Relaxed crystal structures

Ba3Ge2B6O16 (P-1), relaxed in r2SCAN:
{"group": "P-1", "cell": {"a": 5.107, "b": 7.649, "c": 8.636, "alpha": 77.4, "beta": 77.34, "gamma": 88.23}, "sites": [["Ba", "1a", 0, 0, 0], ["Ba", "2i", 0.1185, 0.5788, 0.7406], ["Ge", "2i", 0.2708, 0.1696, 0.558], ["B", "2i", 0.3093, 0.7559, 0.2948], ["B", "2i", 0.4604, 0.3044, 0.9729], ["B", "2i", 0.4702, 0.0918, 0.2464], ["O", "2i", 0.0178, 0.7178, 0.3717], ["O", "2i", 0.1944, 0.3221, 0.9956], ["O", "2i", 0.2673, 0.1765, 0.3556], ["O", "2i", 0.2899, 0.9555, 0.6783], ["O", "2i", 0.3668, 0.9392, 0.2034], ["O", "2i", 0.3707, 0.6333, 0.1805], ["O", "2i", 0.4129, 0.7749, 0.9027], ["O", "2i", 0.4604, 0.7031, 0.4261]]}

Ba4AgAuO6 (Cmcm), relaxed in r2SCAN:
{"group": "Cmcm", "cell": {"a": 13.258, "b": 5.807, "c": 11.431}, "sites": [["Ag", "4c", 0, 0.4052, 0.25], ["Ba", "8e", 0.3536, 0, 0], ["Ba", "8g", 0.1457, 0.9338, 0.25], ["Au", "4a", 0, 0, 0], ["O", "8e", 0.1538, 0, 0], ["O", "8f", 0, 0.27, 0.6089], ["O", "8g", 0.1598, 0.4022, 0.25]]}

Ba2GeO4 (Pnma), relaxed in r2SCAN:
{"group": "Pnma", "cell": {"a": 7.602, "b": 5.933, "c": 10.522}, "sites": [["Ba", "4c", 0.1552, 0.25, 0.0766], ["Ba", "4c", 0.4945, 0.25, 0.8029], ["Ge", "4c", 0.2211, 0.25, 0.422], ["O", "4c", -0.0089, 0.25, 0.421], ["O", "4c", 0.3121, 0.25, 0.5776], ["O", "8d", 0.1935, 0.5067, 0.8496]]}

BaPr2PdO5 (P4/mbm), relaxed in r2SCAN:
{"group": "P4/mbm", "cell": {"a": 6.822, "c": 5.936}, "sites": [["Ba", "2a", 0, 0, 0], ["Pr", "4h", 0.1724, 0.6724, 0.5], ["Pd", "2d", 0, 0.5, 0], ["O", "2b", 0, 0, 0.5], ["O", "8k", 0.3596, 0.8596, 0.2481]]}
